Relaxed point defects in GaZn2BrSe3 (P1)

Each is one defect in a periodic cell, named by the atoms that it adds and removes. Nearby atoms may have rearranged, and its site needn't be the most stable one. Unless it was free, the lattice is the bulk crystal's, which may come from another functional.

Br in place of one Se atom (Br9Ga8Se23Zn16, charge +1), relaxed in r2SCAN:
56
Lattice="5.5778 -3.8405 7.9277 5.58 3.8514 -7.9239 0.0366 11.9651 7.8581" pbc="T T T"
Zn 5.716 8.084 -4.031
Ga 5.609 3.95 -3.945
Se 7.13 2.064 -3.791
Br 4.192 7.898 -2.035
Se 4.264 3.86 -1.945
Se 7.069 6.234 -0.053
Zn 5.798 12.099 -0.081
Zn 5.772 4.208 0.003
Br 7.135 10.047 0.042
Br 1.475 2.093 0.059
Br 7.058 2.108 0.06
Se 4.367 0.104 1.91
Se 9.945 0.115 1.919
Se 4.267 4.131 1.948
Se 4.363 8.057 1.853
Se 4.281 12.052 1.949
Zn 2.964 2.092 1.984
Zn 8.549 2.105 1.984
Se 9.86 4.137 1.963
Zn 2.806 6.147 2.005
Zn 8.432 6.17 1.996
Zn 8.533 9.94 2.028
Zn 2.94 9.991 2.031
Ga 5.746 8.017 3.754
Zn 5.691 4.222 3.877
Zn 5.705 12.071 3.919
Ga 5.598 0.106 3.984
Se 1.488 2.109 3.995
Se 7.066 2.113 3.99
Se 1.48 10.008 3.994
Se 7.087 10.031 4.014
Se 7.127 -1.773 4.131
Se 1.575 6.134 4.107
Se 7.135 6.133 4.105
Br 4.21 4.063 5.899
Br 4.325 12.062 5.936
Br 9.854 12.05 5.918
Se 4.254 0.01 5.987
Ga 2.917 2.007 6.027
Ga 8.49 2.004 6.029
Se 9.874 7.894 5.988
Br 4.378 8.072 5.954
Zn 8.602 9.914 6.041
Zn 2.851 10.132 6.005
Zn 5.768 0.358 7.93
Se 7.056 2.39 7.869
Se 7.108 10.35 7.922
Br 7.06 6.206 7.974
Se 1.486 10.304 7.952
Zn 5.903 8.311 8.084
Se 4.417 4.195 9.826
Se 4.264 8.202 9.907
Ga 2.844 10.199 9.905
Ga 8.43 10.202 9.906
Ga 5.596 4.128 11.906
Zn 5.708 8.224 11.886
